Computed properties of Li2Hg2Sn2Sb3As (Fmm2)

This crystal was derived from LiTlSnP2 (P-4m2; itself a randomly generated crystal) by replacing P by Sb, then replacing Tl by Ag, then replacing 25% of the Sb by As in an ordered pattern, then replacing Ag by Hg.

We optimised the atoms and lattice with plane-wave PBE in VASP, keeping the symmetry. For comparison we relaxed it with the machine-learned potential SevenNet-l3i5.

Computing times, on virtual CPUs of a shared server
Method | k-points | One run
PBE (VASP) | 5×5×5 | 3.6 min on 2 CPUs
r2SCAN (VASP) | 5×5×5 | 4.3 min on 2 CPUs
SevenNet-l3i5 | n/a | under 1 s on 1 CPU
One run is the wall time to compute the 10-atom cell from scratch, at fixed geometry with those k-points, plus any analysis of its bands, orbitals and charges, which differs between methods.

The density of states is a broadened average over interpolated bands, and can be 20% or more from the value at the Fermi level itself.

The crystal is orthorhombic, Fmm2 (No. 42), with a = 9.119 Å, b = 10.466 Å, c = 12.302 Å. Its sites are Li 8d (0.262, 0, 0.4916); As 4a (0, 0, 0.1142); Sb 4a (0, 0, 0.6203), 8b (1/4, 1/4, 0.3670); Sn 8c (0, 0.2430, 0.0215); Hg 8d (0.237, 0, 0.2526).

At 0 K, SevenNet-l3i5 finds it unstable, with imaginary vibration at the zone centre (down to 38i cm⁻¹).

Formation energy (eV/atom): PBE gives −0.114, SevenNet-l3i5 gives −0.133
Volume per atom (Å³): PBE gives 29.35, SevenNet-l3i5 gives 29.39
Density of states at E_F (states/eV per atom): PBE gives 0.22

It has no band gap in PBE.